Relaxed structures from a DFT study of these cases:
- an O vacancy with 2 N in place of 2 O beside it near the interface of amorphous Al2O3 on amorphous InGaZnO4
- an O vacancy near the interface of amorphous Al2O3 on amorphous InGaZnO4

They can include metastable forms and reference structures, such as a clean host or a free molecule. Learned potentials proposed many of the starting structures, and made any amorphous part.

A periodic cell (Al52Ga20In20N2O155Zn20, charge +1, net moment 1 μB), relaxed in r2SCAN:
269
Lattice="11 0 0 0 11 0 0 0 25.6374" pbc="T T T"
O 7.607 9.506 0.227
Ga 8.307 3.752 0.332
O 0.297 9.932 0.257
In 2.593 3.947 0.512
Zn 6.935 0.268 0.653
Zn 3.605 0.522 0.676
O 5.727 7.197 0.653
Ga 5.713 5.31 1.098
O 8.999 5.319 1.106
In 3.601 7.521 1.081
O 1.412 7.724 1.134
In 9.43 9.098 1.096
O 5.885 3.232 1.177
In 10.976 6.148 1.187
O 3.858 5.394 1.318
O 3.112 2.187 1.626
O 9.076 2.645 1.623
O 3.363 9.789 1.583
Zn 10.974 2.884 1.655
O 0.427 0.97 1.775
Zn 1.489 9.641 1.858
O 0.947 4.446 2.17
O 5.768 0.276 2.268
O 8.832 10.569 2.546
Ga 5.798 2.087 2.556
O 9.648 7.527 2.556
O 6.414 5.551 2.885
Zn 8.467 5.782 2.969
Ga 10.407 0.299 3.143
O 4.35 7.691 3.092
Ga 2.857 1.992 3.419
Zn 8.833 2.828 3.531
O 0.413 9.696 3.505
In 4.335 9.872 3.462
O 1.052 6.683 3.67
O 7.149 2.009 3.82
O 4.604 2.662 3.876
Zn 5.009 4.674 3.997
Ga 1.34 4.838 3.958
Ga 10.747 7.947 3.994
O 2.935 0.323 4.14
Zn 2.882 7.09 4.204
In 7.478 10.898 4.237
O 9.322 4.505 4.275
In 6.073 7.315 4.326
O 1.642 2.962 4.351
O 6.088 9.388 4.443
O 3.206 5.165 4.547
O 10.079 1.425 4.557
Zn 1.635 10.142 5.009
O 7.955 6.88 5.063
O 2.969 8.775 5.112
Ga 5.707 2.362 5.489
O 6.176 4.164 5.541
Zn 0.065 2.905 5.624
O 8.791 10.058 5.67
O 10.69 8.066 5.798
O 0.812 4.849 5.851
O 6.638 0.887 6
In 8.249 4.947 5.989
O 5.095 6.755 6.144
In 2.756 3.981 6.323
O 4.093 2.252 6.522
In 9.818 0.506 6.724
In 8.713 8.19 6.694
O 0.875 10.676 6.714
Zn 0.277 6.443 6.752
In 3.837 8.175 6.913
Zn 2.68 0.869 7.001
O 9.655 2.63 7.058
O 1.436 2.499 7.152
O 4.194 10.301 7.235
Zn 5.601 5.319 7.411
O 9.404 6.2 7.422
O 1.752 7.545 7.623
In 6.38 10.749 7.684
O 7.367 4.416 7.835
Ga 0.784 9.148 7.808
O 7.012 8.735 7.854
O 3.937 4.428 7.998
O 8.393 0.366 8.331
In 8.002 2.523 8.519
Ga 4.324 2.64 8.481
O 10.098 8.852 8.517
O 5.986 1.815 8.609
In 0.175 3.06 8.753
O 3.257 1.099 9.002
O 4.134 8.227 9.022
Zn 8.483 5.491 9.06
Ga 3.795 10.143 9.072
O 10.883 1.031 9.259
O 1.906 9.706 9.254
O 5.868 6.003 9.382
In 6.217 8.047 9.648
O 9.388 3.797 9.678
Zn 2.226 7.578 9.65
Zn 1.568 0.501 9.931
O 5.538 10.307 9.88
O 1.558 3.891 10.057
Ga 9.918 7.877 10.115
In 9.35 0.143 10.318
O 8.257 6.992 10.321
O 4.454 3.309 10.38
Ga 4.657 5.166 10.445
Zn 5.957 1.349 10.515
O 0.447 6.948 10.483
O 7.886 1.649 10.612
O 3.136 6.265 10.798
Ga 2.772 2.985 11.159
O 9.615 9.325 11.283
O 2.135 1.327 11.566
In 9.064 2.962 11.713
In 1.131 5.322 11.68
O 3.139 9.12 11.706
Zn 4.7 10.211 11.825
O 5.679 8.393 12.044
Zn 7.448 6.223 12.105
Ga 4.092 7.276 12.096
O 5.128 1.014 12.178
O 5.308 5.715 12.209
O 10.128 0.971 12.287
O 10.849 3.695 12.341
O 2.743 4.099 12.617
O 7.831 4.421 12.556
Ga 0.873 1.203 12.861
Ga 9.664 8.969 13.092
O 8.149 7.813 13.291
Ga 2.144 9.05 13.266
Zn 4.412 4.277 13.537
O 3.015 7.298 13.538
O 0.369 8.302 13.508
O 7.892 1.984 13.613
Ga 6.091 1.406 13.676
O 0.339 5.655 13.717
Ga 6.528 8.582 13.727
O 1.484 10.742 13.811
Al 10.922 3.99 14.12
Al 7.542 3.769 14.195
N 6.394 10.477 14.226
O 0.584 2.275 14.35
O 9.445 10.093 14.541
N 5.663 3.057 14.583
In 9.533 1.222 14.747
Al 0.434 7.027 14.741
O 9.296 3.648 14.941
O 7.323 5.438 15.014
O 3.076 9.246 15.044
O 5.699 7.676 15.227
O 4.062 5.734 15.332
Al 3.506 7.519 15.296
Al 1.937 10.482 15.554
O 2.986 3.459 15.74
O 9.914 7.381 15.694
Al 5.753 5.845 15.821
O 1.829 6.823 15.783
O 0.602 4.257 15.958
Al 2.37 5.099 16.038
Al 8.493 6.363 16.035
Al 6.955 10.434 15.987
Al 1.358 2.533 16.063
Al 9.738 9.173 16.097
O 2.275 1.052 16.181
Al 4.665 3.089 16.241
O 8.127 0.617 16.303
O 7.933 8.943 16.343
O 0.439 9.755 16.311
O 10.585 1.913 16.652
Al 9.799 3.573 16.761
O 5.539 9.821 16.841
O 5.655 4.424 16.979
Al 6.414 8.243 17.019
O 8.985 5.159 17.205
O 6.963 6.553 17.212
O 3.994 7.706 17.286
O 8.035 2.936 17.385
O 4.486 1.981 17.639
O 2.726 10.252 17.609
Al 7.266 4.45 17.69
O 2.513 5.252 17.808
Al 4.162 9.385 17.841
Al 7.998 1.298 17.91
Al 2.782 1.161 17.979
O 1.637 2.636 18.027
Al 0.99 9.678 18.023
Al 2.733 6.913 18.327
O 10.406 3.587 18.543
O 1.416 8.056 18.526
O 10.18 9.171 18.488
O 6.578 0.532 18.602
Al 10.97 1.834 18.649
Al 1.212 4.346 18.688
O 0.867 0.233 18.85
O 6.72 8.492 18.769
O 9.372 0.938 18.905
O 0.192 5.83 18.877
Al 9.541 5.134 19.231
Al 5.228 1.599 19.319
Al 7.301 6.867 19.283
Al 10.768 7.526 19.263
O 7.511 4.921 19.36
O 9.031 6.929 19.354
O 4.554 9.42 19.616
O 3.495 1 19.677
Al 9.527 10.356 19.667
Al 6.401 10.008 19.813
O 3.468 6.784 19.928
O 0.537 1.972 20.443
O 6.066 2.883 20.36
O 1.922 4.298 20.365
O 5.958 6.463 20.383
O 8.031 10.164 20.494
Al 0.974 0.245 20.735
Al 4.837 7.839 20.742
O 5.617 0.45 20.813
Al 6.162 4.692 20.817
O 9.823 4.781 20.948
O 2.154 9.886 20.86
Al 3.82 10.649 20.869
O 0.192 7.557 20.986
Al 2.981 5.541 21.084
O 10.478 10.377 21.103
Al 1.335 3.055 21.506
O 6.194 8.865 21.453
O 4.407 4.611 21.627
Al 6.632 1.729 21.788
Al 0.096 5.858 21.837
Al 1.72 8.255 21.796
O 3.619 8.237 22.023
Al 7.619 9.656 22.14
O 8.305 2.389 22.235
O 1.851 6.321 22.185
O 7.228 4.907 22.302
Al 8.921 4.251 22.401
O 1.006 0.53 22.549
O 2.73 2.486 22.493
O 3.912 0.005 22.703
O 0.452 4.014 22.657
Al 4.167 3.417 22.923
Al 10.628 10.282 22.902
O 7.002 0.149 22.972
O 9.077 9.111 23.001
O 5.654 2.479 23.088
O 9.806 6.002 23.084
Al 2.495 0.879 23.311
O 0.801 8.91 23.289
O 5.048 6.445 23.601
Al 4.168 7.912 23.648
Al 6.607 5.782 23.731
Al 5.374 10.848 23.712
Al 9.291 7.504 23.792
Al 8.737 1.765 23.865
O 10.014 0.558 24.197
O 9.339 3.577 24.21
O 7.596 7.195 24.206
O 5.384 9.146 24.241
Al 0.127 3.946 24.357
O 4.082 3.5 24.686
O 2.85 8.062 24.77
O 2.181 0.537 24.968
Al 5.742 2.681 25.01
Al 1.067 8.416 25.029
O 6.715 4.621 25.103
O 5.214 0.846 25.178
O 7.524 1.977 25.163
O 1.021 5.164 25.227
O 10.287 7.691 25.247
Al 6.579 8.253 25.217
O 0.605 2.581 25.363
Al 0.477 0.754 25.529

A periodic cell (Al52Ga20In20N2O155Zn20, charge +1, net moment 1 μB), relaxed in r2SCAN:
269
Lattice="11 0 0 0 11 0 0 0 25.6374" pbc="T T T"
O 7.58 9.493 0.213
O 0.284 9.925 0.243
Ga 8.297 3.764 0.321
In 2.574 3.947 0.498
Zn 6.959 0.268 0.667
Zn 3.568 0.531 0.679
O 5.705 7.19 0.656
Ga 5.691 5.303 1.085
O 8.969 5.333 1.114
In 3.576 7.511 1.079
O 1.39 7.726 1.143
In 9.413 9.091 1.053
O 5.852 3.232 1.169
In 10.951 6.15 1.194
O 3.837 5.387 1.311
O 3.094 2.196 1.633
O 9.083 2.658 1.6
Zn 10.982 2.892 1.641
O 3.346 9.803 1.589
O 0.422 0.974 1.746
Zn 1.469 9.646 1.85
O 0.932 4.46 2.181
O 5.816 0.272 2.327
O 8.796 10.61 2.444
O 9.629 7.553 2.544
Ga 5.787 2.106 2.556
O 6.384 5.548 2.874
Zn 8.441 5.818 2.975
Ga 10.369 0.304 3.079
O 4.29 7.686 3.091
Ga 2.836 2.006 3.424
Zn 8.831 2.877 3.497
O 0.388 9.725 3.499
In 4.271 9.864 3.484
O 1.012 6.699 3.696
O 7.154 2.065 3.799
O 4.587 2.666 3.877
Zn 4.984 4.673 3.983
Ga 1.325 4.858 3.969
Ga 10.716 7.985 3.986
O 2.897 0.339 4.143
In 7.371 10.893 4.093
Zn 2.837 7.108 4.226
O 9.342 4.531 4.274
In 6.012 7.298 4.309
O 1.638 2.99 4.364
O 10.095 1.46 4.481
O 3.194 5.186 4.548
O 6.019 9.365 4.459
O 7.921 6.87 4.987
Zn 1.593 10.185 5.033
O 2.925 8.804 5.117
Ga 5.705 2.383 5.482
O 6.171 4.186 5.528
O 8.751 10.023 5.456
Zn 0.087 2.947 5.635
O 10.651 8.107 5.794
O 6.58 0.849 5.899
O 0.831 4.878 5.887
In 8.233 4.965 5.965
O 5.078 6.797 6.166
In 2.777 3.999 6.335
In 9.747 0.52 6.451
O 4.118 2.272 6.55
In 8.649 8.202 6.58
Zn 0.263 6.49 6.74
O 0.794 10.715 6.726
In 3.812 8.228 6.919
O 9.694 2.606 7.015
Zn 2.713 0.894 7.074
O 1.466 2.483 7.148
O 4.119 10.35 7.271
Zn 5.612 5.379 7.447
O 9.377 6.273 7.389
O 1.714 7.621 7.625
In 6.332 10.748 7.597
O 7.383 4.443 7.82
O 7.028 8.749 7.797
Ga 0.776 9.231 7.861
O 3.964 4.466 7.976
O 8.405 0.38 8.106
O 6.06 1.831 8.548
In 8.061 2.538 8.463
Ga 4.394 2.687 8.496
O 10.099 9.017 8.651
In 0.244 3.025 8.764
Zn 8.505 5.524 9.039
O 4.146 8.271 9.02
O 3.305 1.141 9.104
Ga 3.841 10.185 9.162
O 1.927 9.741 9.297
O 5.911 6.043 9.422
O 10.893 1.143 9.612
O 9.428 3.804 9.6
Zn 2.273 7.597 9.622
In 6.243 8.103 9.642
O 5.673 10.306 9.76
In 9.323 10.88 9.932
O 1.69 3.828 10.011
Zn 1.595 0.466 10.081
Ga 9.991 7.873 10.172
O 4.55 3.35 10.329
O 8.318 7.037 10.286
Zn 6.114 1.208 10.414
O 0.518 6.927 10.424
Ga 4.723 5.181 10.514
O 8.055 1.494 10.56
O 3.222 6.34 10.809
Ga 2.906 2.883 11.128
O 9.723 9.371 11.311
In 9.226 2.887 11.591
In 1.305 5.303 11.586
O 2.134 1.322 11.685
O 3.283 9.262 11.777
O 5.138 1.166 12.002
Zn 7.452 6.293 12.031
O 5.808 8.35 11.968
Ga 4.189 7.342 12.104
O 10.898 3.815 12.239
Zn 4.832 10.28 12.244
O 5.372 5.711 12.265
O 8.019 4.484 12.386
O 2.895 4.104 12.486
O 10.078 1.183 12.789
Ga 0.924 1.266 13.043
Ga 9.736 8.951 13.107
O 8.21 7.804 13.262
Ga 2.232 9.12 13.303
O 0.478 8.281 13.416
Ga 6.053 1.432 13.549
Zn 4.36 4.392 13.63
O 3.133 7.371 13.557
O 0.807 5.588 13.712
Ga 6.614 8.631 13.72
O 7.684 2.273 13.913
O 1.471 10.746 13.917
Al 0.113 4.023 13.999
N 6.144 10.486 13.989
Al 7.955 4.053 14.065
O 0.999 2.547 14.327
N 5.136 2.736 14.599
Al 0.649 7.007 14.647
O 9.463 9.99 14.592
In 9.354 1.129 14.794
O 9.528 3.867 14.832
O 7.366 5.482 15.002
O 3.117 9.273 15.098
O 5.737 7.687 15.235
O 4.113 5.709 15.312
Al 3.608 7.545 15.327
O 10.149 7.245 15.548
Al 1.945 10.459 15.651
Al 6.4 10.712 15.738
O 1.937 6.867 15.823
O 2.951 3.502 15.877
Al 5.784 5.828 15.862
Al 8.571 6.53 16.023
Al 9.836 8.996 16.029
Al 1.367 2.557 16.096
Al 2.347 5.136 16.112
O 0.623 4.314 16.187
O 7.871 0.408 16.261
O 2.243 1.041 16.272
O 8.168 8.331 16.342
Al 4.538 3.012 16.381
O 0.458 9.685 16.375
O 10.527 1.923 16.459
Al 9.869 3.653 16.689
O 5.719 4.258 16.841
O 5.549 9.767 16.873
Al 6.524 8.234 17.002
O 8.067 2.871 17.235
O 8.932 5.196 17.155
O 6.737 6.454 17.341
O 3.991 7.678 17.308
Al 7.3 4.393 17.622
O 2.725 10.198 17.662
Al 7.934 1.237 17.829
O 4.393 1.923 17.757
O 2.539 5.251 17.878
Al 4.166 9.328 17.879
Al 2.668 1.09 18.09
O 1.552 2.603 18.076
Al 0.975 9.623 18.092
Al 2.744 6.91 18.362
O 10.319 3.544 18.523
O 6.529 0.554 18.641
Al 1.165 4.344 18.645
O 1.4 8.001 18.589
O 10.196 9.127 18.582
Al 10.914 1.829 18.702
O 0.884 0.239 18.848
O 9.349 0.863 18.792
O 6.779 8.52 18.756
O 0.129 5.789 18.88
Al 7.246 6.818 19.207
O 7.497 4.806 19.331
Al 9.482 5.085 19.251
Al 10.722 7.477 19.3
Al 5.166 1.554 19.401
O 8.975 6.871 19.372
O 4.561 9.377 19.64
Al 9.487 10.332 19.678
O 3.419 0.95 19.785
Al 6.395 9.993 19.821
O 3.47 6.773 19.965
O 6.018 2.837 20.41
O 1.878 4.281 20.352
O 5.955 6.418 20.359
O 0.464 1.946 20.477
O 8.003 10.215 20.534
Al 0.966 0.224 20.748
Al 6.155 4.651 20.798
Al 4.847 7.794 20.77
O 5.581 0.396 20.858
O 2.107 9.829 20.859
Al 3.789 10.562 20.924
O 9.802 4.73 20.964
O 0.146 7.505 21.021
Al 2.96 5.504 21.076
O 10.452 10.383 21.106
Al 1.312 3.04 21.497
O 6.209 8.814 21.464
O 4.388 4.586 21.625
Al 6.608 1.688 21.811
Al 0.084 5.812 21.85
Al 1.694 8.213 21.796
O 3.616 8.261 22.028
O 8.277 2.363 22.248
O 1.849 6.304 22.187
Al 7.602 9.641 22.16
O 7.2 4.88 22.299
Al 8.884 4.221 22.405
O 2.709 2.469 22.487
O 1 0.498 22.557
O 0.465 4.013 22.663
O 3.886 10.974 22.743
Al 4.15 3.393 22.917
Al 10.614 10.261 22.9
O 6.984 0.126 23.008
O 9.068 9.095 23.007
O 5.626 2.438 23.111
O 9.789 5.963 23.1
Al 2.48 0.874 23.316
O 0.782 8.885 23.288
O 5.03 6.443 23.59
Al 6.586 5.771 23.717
Al 4.147 7.91 23.651
Al 5.353 10.838 23.745
Al 9.278 7.479 23.781
Al 8.714 1.745 23.874
O 10 0.548 24.2
O 9.322 3.561 24.209
O 7.579 7.18 24.199
O 5.359 9.133 24.254
Al 0.106 3.954 24.353
O 4.061 3.488 24.681
O 2.829 8.047 24.775
O 2.162 0.54 24.973
Al 5.72 2.663 25.015
Al 1.049 8.403 25.026
O 6.699 4.617 25.098
O 5.202 0.83 25.22
O 7.507 1.969 25.175
O 0.994 5.17 25.235
O 10.272 7.674 25.239
Al 6.559 8.235 25.212
O 0.599 2.587 25.349
Al 0.456 0.754 25.512

A periodic cell (Al52Ga20In20N2O155Zn20, charge +1, net moment 1 μB), relaxed in r2SCAN:
269
Lattice="11 0 0 0 11 0 0 0 25.6374" pbc="T T T"
O 7.604 9.497 0.226
Ga 8.304 3.743 0.33
O 0.293 9.921 0.254
In 2.59 3.937 0.511
Zn 6.93 0.259 0.649
Zn 3.601 0.513 0.671
O 5.723 7.189 0.651
Ga 5.71 5.301 1.097
O 8.996 5.31 1.104
In 3.598 7.512 1.079
O 1.408 7.714 1.132
In 9.427 9.087 1.096
O 5.881 3.223 1.176
In 10.973 6.138 1.185
O 3.855 5.386 1.317
O 3.108 2.177 1.624
O 9.072 2.636 1.622
O 3.359 9.78 1.58
Zn 10.971 2.873 1.652
O 0.422 0.959 1.772
Zn 1.486 9.631 1.856
O 0.944 4.435 2.168
O 5.765 0.267 2.265
O 8.831 10.557 2.549
Ga 5.797 2.078 2.555
O 9.646 7.517 2.555
O 6.412 5.543 2.884
Zn 8.464 5.772 2.966
Ga 10.406 0.289 3.143
O 4.348 7.684 3.091
Ga 2.856 1.982 3.418
Zn 8.832 2.818 3.531
O 0.413 9.686 3.505
In 4.335 9.864 3.458
O 1.052 6.673 3.669
O 7.147 1.999 3.82
O 4.603 2.653 3.874
Zn 5.007 4.665 3.996
Ga 1.339 4.828 3.957
Ga 10.745 7.937 3.994
O 2.934 0.313 4.139
Zn 2.881 7.081 4.203
In 7.478 10.888 4.239
O 9.319 4.496 4.274
In 6.071 7.306 4.325
O 1.642 2.953 4.351
O 6.086 9.379 4.442
O 3.204 5.156 4.546
O 10.078 1.416 4.556
Zn 1.635 10.132 5.009
O 7.952 6.872 5.065
O 2.968 8.765 5.112
Ga 5.707 2.352 5.488
O 6.174 4.155 5.541
Zn 0.065 2.893 5.624
O 8.791 10.05 5.675
O 10.689 8.056 5.799
O 0.811 4.838 5.85
O 6.636 0.877 6.001
In 8.247 4.939 5.988
O 5.094 6.746 6.144
In 2.755 3.97 6.322
O 4.092 2.242 6.521
In 9.819 0.496 6.73
In 8.713 8.18 6.696
O 0.874 10.665 6.716
Zn 0.277 6.432 6.752
In 3.836 8.166 6.913
Zn 2.68 0.858 7.001
O 9.654 2.619 7.06
O 1.435 2.489 7.152
O 4.194 10.292 7.236
Zn 5.601 5.309 7.41
O 9.403 6.191 7.423
O 1.75 7.535 7.624
In 6.38 10.74 7.686
O 7.367 4.407 7.835
Ga 0.783 9.138 7.812
O 7.012 8.726 7.856
O 3.936 4.418 7.997
O 8.391 0.357 8.335
In 8.001 2.514 8.521
Ga 4.324 2.631 8.479
O 10.098 8.842 8.525
O 5.985 1.807 8.609
In 0.174 3.051 8.754
O 3.257 1.09 9.001
O 4.134 8.218 9.022
Zn 8.483 5.483 9.061
Ga 3.794 10.133 9.073
O 10.88 1.022 9.261
O 1.906 9.697 9.256
O 5.87 5.994 9.381
In 6.217 8.038 9.649
O 9.387 3.788 9.68
Zn 2.227 7.568 9.651
Zn 1.566 0.493 9.928
O 5.537 10.299 9.881
O 1.555 3.887 10.056
Ga 9.919 7.872 10.126
In 9.347 0.132 10.322
O 8.258 6.982 10.325
O 4.454 3.3 10.379
Ga 4.659 5.157 10.444
Zn 5.954 1.343 10.516
O 0.449 6.942 10.489
O 7.884 1.64 10.615
O 3.138 6.255 10.798
Ga 2.77 2.981 11.155
O 9.613 9.318 11.296
O 2.132 1.324 11.562
In 9.065 2.952 11.715
In 1.131 5.316 11.684
O 3.143 9.11 11.704
Zn 4.704 10.202 11.825
O 5.683 8.382 12.042
Zn 7.454 6.214 12.107
Ga 4.094 7.266 12.095
O 5.128 1.006 12.18
O 5.309 5.705 12.208
O 10.126 0.964 12.287
O 10.85 3.688 12.343
O 2.743 4.091 12.616
O 7.833 4.412 12.558
Ga 0.87 1.202 12.856
Ga 9.665 8.965 13.111
O 8.152 7.802 13.298
Ga 2.143 9.039 13.26
Zn 4.416 4.268 13.531
O 3.017 7.291 13.537
O 0.372 8.293 13.511
O 7.896 1.975 13.62
Ga 6.095 1.398 13.676
O 0.34 5.65 13.724
Ga 6.529 8.571 13.726
O 1.485 10.736 13.798
Al 10.922 3.984 14.122
Al 7.545 3.763 14.198
N 6.398 10.467 14.223
O 0.584 2.267 14.35
N 5.664 3.05 14.579
O 9.447 10.079 14.567
Al 0.434 7.022 14.748
In 9.535 1.207 14.755
O 9.298 3.643 14.942
O 7.325 5.434 15.016
O 3.078 9.243 15.041
O 5.691 7.667 15.224
O 4.06 5.727 15.332
Al 3.51 7.514 15.294
Al 1.937 10.481 15.535
O 2.986 3.451 15.741
O 9.921 7.375 15.709
Al 5.752 5.835 15.818
O 1.833 6.818 15.786
O 0.603 4.248 15.961
Al 2.372 5.093 16.037
Al 8.491 6.366 16.04
Al 6.962 10.414 15.982
Al 1.358 2.524 16.061
Al 9.743 9.164 16.147
O 2.282 1.046 16.173
Al 4.666 3.084 16.236
O 8.129 0.597 16.313
O 7.926 8.916 16.341
O 0.454 9.751 16.303
O 10.585 1.905 16.651
Al 9.797 3.567 16.76
O 5.54 9.816 16.838
O 5.653 4.415 16.976
Al 6.402 8.231 17.019
O 8.982 5.153 17.205
O 6.955 6.542 17.215
O 3.993 7.705 17.287
O 8.03 2.929 17.378
O 4.491 1.978 17.636
O 2.732 10.259 17.624
Al 7.264 4.445 17.686
O 2.512 5.245 17.808
Al 4.164 9.385 17.843
Al 7.989 1.294 17.911
Al 2.8 1.163 17.968
O 1.637 2.622 18.025
Al 1 9.677 18.011
Al 2.728 6.909 18.322
O 10.156 9.163 18.436
O 10.406 3.578 18.54
O 1.408 8.053 18.519
O 6.571 0.526 18.604
Al 10.966 1.824 18.648
Al 1.209 4.337 18.683
O 6.711 8.483 18.768
O 0.836 0.21 18.857
O 9.362 0.939 18.908
O 0.188 5.823 18.866
Al 9.537 5.127 19.224
Al 10.763 7.518 19.248
Al 5.228 1.595 19.322
Al 7.296 6.86 19.28
O 9.027 6.924 19.347
O 7.508 4.914 19.358
O 4.553 9.417 19.617
O 3.495 1 19.675
Al 9.529 10.35 19.65
Al 6.4 10.002 19.811
O 3.462 6.78 19.924
O 0.535 1.961 20.44
O 6.064 2.878 20.36
O 1.917 4.291 20.36
O 5.954 6.456 20.382
O 8.034 10.15 20.483
Al 0.967 0.233 20.732
Al 4.835 7.834 20.74
O 5.616 0.445 20.815
Al 6.159 4.686 20.817
O 9.819 4.776 20.942
O 2.154 9.88 20.857
Al 3.817 10.646 20.866
O 0.19 7.552 20.972
Al 2.977 5.535 21.079
O 10.474 10.356 21.094
Al 1.331 3.048 21.502
O 6.192 8.86 21.451
O 4.401 4.603 21.624
Al 6.631 1.724 21.788
Al 0.091 5.854 21.829
Al 1.717 8.248 21.789
O 3.615 8.227 22.021
Al 7.62 9.651 22.133
O 8.304 2.383 22.233
O 1.844 6.314 22.178
O 7.226 4.899 22.3
Al 8.921 4.244 22.398
O 0.998 0.517 22.545
O 2.724 2.477 22.491
O 0.444 4.005 22.652
O 3.908 10.998 22.7
Al 4.162 3.408 22.921
Al 10.623 10.27 22.896
O 7.003 0.142 22.968
O 9.074 9.102 22.998
O 5.65 2.473 23.086
O 9.802 5.996 23.077
Al 2.489 0.869 23.307
O 0.796 8.897 23.284
O 5.045 6.436 23.599
Al 4.165 7.904 23.646
Al 6.604 5.773 23.73
Al 5.372 10.84 23.707
Al 9.288 7.495 23.79
Al 8.733 1.757 23.862
O 10.009 0.547 24.194
O 9.336 3.57 24.208
O 7.593 7.186 24.205
O 5.381 9.138 24.238
Al 0.124 3.935 24.353
O 4.078 3.491 24.684
O 2.846 8.054 24.768
O 2.176 0.527 24.965
Al 5.739 2.674 25.008
Al 1.063 8.406 25.025
O 6.711 4.612 25.102
O 5.211 0.837 25.174
O 7.52 1.969 25.16
O 1.018 5.154 25.225
O 10.283 7.68 25.245
Al 6.576 8.244 25.215
O 0.6 2.571 25.36
Al 0.472 0.743 25.525
